Relaxed crystal structures

Cs2Li2GeO4 (Ibam), relaxed in r2SCAN:
{"group": "Ibam", "cell": {"a": 5.169, "b": 9.301, "c": 12.068}, "sites": [["Cs", "8j", 0.2371, 0.1272, 0], ["Li", "8g", 0, 0.2095, 0.25], ["Ge", "4b", 0.5, 0, 0.25], ["O", "16k", 0.1923, 0.3791, 0.1706]]}
